Relaxed surfaces of AlSb (F-43m)

Miller indices refer to the conventional cell with roughly a = 6.1 Å. A slab's termination, or an adsorbate's site, needn't be the most stable one. Unless it was free, the lattice is the bulk crystal's, which may come from another functional.

A (110) slab (7 Al and 7 Sb atoms), relaxed in r2SCAN+rVV10:
14
Lattice="4.3548 0 0 0 6.1586 0 0 0 27.3444" pbc="T T F"
Sb 2.177 1.649 6.886
Al 0 0.382 7.677
Al 2.177 2.953 9.227
Sb 0 4.502 9.344
Sb 2.177 1.469 11.473
Al 0 6.077 11.513
Al 2.177 2.987 13.672
Sb 0 4.527 13.672
Al 0 6.077 15.831
Sb 2.177 1.469 15.872
Sb 0 4.502 18
Al 2.177 2.953 18.118
Al 0 0.382 19.668
Sb 2.177 1.649 20.459

A (100) slab (10 Al and 10 Sb atoms), relaxed in r2SCAN+rVV10:
20
Lattice="6.1586 0 0 0 6.1586 0 0 0 29.6766" pbc="T T F"
Sb 1.771 1.765 8.541
Sb 4.387 4.393 8.541
Al 0 0 8.798
Al 3.079 0 10.184
Al 0 3.079 10.172
Sb 4.636 1.53 11.758
Sb 1.522 4.629 11.758
Al 0 0 13.316
Al 3.079 3.079 13.281
Sb 1.554 1.54 14.838
Sb 4.605 4.619 14.838
Al 3.079 0 16.395
Al 0 3.079 16.36
Sb 4.636 1.549 17.918
Sb 1.522 4.609 17.918
Al 0 0 19.505
Al 3.079 3.079 19.492
Al 0 3.079 20.879
Sb 1.771 1.314 21.136
Sb 4.387 4.845 21.136

A (331) slab (11 Al and 11 Sb atoms), relaxed in r2SCAN+rVV10 with the first 10 atoms held:
22
Lattice="4.3548 0 0 2.1774 9.4911 0 0 0 28.7621" pbc="T T F"
Sb 2.177 2.498 11.379
Al 4.355 0.999 11.732
Sb 4.355 5.994 12.792
Al 2.177 4.496 13.145
Sb 0 0 14.204
Al 4.355 7.992 14.558
Sb 2.177 3.497 15.617
Al 4.355 1.998 15.971
Sb 4.355 6.993 17.03
Al 2.177 5.495 17.383
Sb 2.178 1.667 6.922
Al 4.355 0.611 7.982
Sb 4.354 5.11 8.274
Al 2.176 3.536 8.861
Sb 2.176 8.434 10.033
Al 4.353 6.863 10.227
Sb 4.354 0.883 18.413
Al 4.354 8.885 18.935
Al 4.352 3.183 19.569
Sb 2.174 4.551 19.982
Al 2.174 7.042 20.912
Sb 4.351 8.33 21.566

A (331) slab (11 Al and 11 Sb atoms), relaxed in r2SCAN+rVV10 with the first 10 atoms held:
22
Lattice="4.3548 0 0 2.1774 9.4911 0 0 0 28.7621" pbc="T T F"
Sb 2.177 2.498 11.379
Al 4.355 0.999 11.732
Sb 4.355 5.994 12.792
Al 2.177 4.496 13.145
Sb 0 0 14.204
Al 4.355 7.992 14.558
Sb 2.177 3.497 15.617
Al 4.355 1.998 15.971
Sb 4.355 6.993 17.03
Al 2.177 5.495 17.383
Sb 2.177 1.639 6.918
Al 4.355 0.601 7.973
Sb 4.355 5.051 8.353
Al 2.178 3.537 8.838
Sb 2.177 8.434 10.037
Al 4.355 6.879 10.23
Sb 4.355 0.878 18.415
Al 4.355 8.879 18.938
Al 4.355 3.158 19.612
Sb 2.177 4.543 19.984
Al 2.177 7.012 20.957
Sb 4.355 8.323 21.572

A (211) slab (24 Al and 24 Sb atoms), relaxed in r2SCAN+rVV10 with the first 20 atoms held:
48
Lattice="8.7096 0 0 0 10.6671 0 0 0 29.3655" pbc="T T F"
Sb 0 4.445 12.168
Sb 4.355 4.445 12.168
Al 0 7.111 12.168
Al 4.355 7.111 12.168
Sb 2.177 0.889 13.426
Sb 6.532 0.889 13.426
Al 2.177 3.556 13.426
Al 6.532 3.556 13.426
Al 0 0 14.683
Al 4.355 0 14.683
Sb 0 8 14.683
Sb 4.355 8 14.683
Sb 2.177 4.445 15.94
Sb 6.532 4.445 15.94
Al 2.177 7.111 15.94
Al 6.532 7.111 15.94
Sb 0 0.889 17.197
Sb 4.355 0.889 17.197
Al 0 3.556 17.197
Al 4.355 3.556 17.197
Sb 0 7.759 6.918
Sb 2.281 4.194 8.132
Sb 6.428 4.194 8.132
Al 1.676 6.628 8.651
Al 7.033 6.628 8.651
Al 0 9.339 8.939
Sb 4.355 0.776 9.338
Al 0 3.803 9.491
Al 4.355 3.441 9.668
Sb 0 1.081 9.821
Al 2.304 0.165 10.878
Al 6.406 0.165 10.878
Sb 2.15 8.073 10.868
Sb 6.559 8.073 10.868
Al 2.166 0.08 18.549
Al 6.544 0.08 18.549
Sb 2.276 8.042 18.454
Sb 6.433 8.042 18.454
Al 0 6.996 19.191
Sb 4.355 4.541 19.719
Sb 0 4.421 19.803
Al 4.355 7.255 20.015
Al 2.26 3.102 20.383
Al 6.45 3.102 20.383
Sb 1.931 0.663 21.162
Sb 6.778 0.663 21.162
Al 4.355 10.293 21.504
Sb 4.355 7.914 22.477
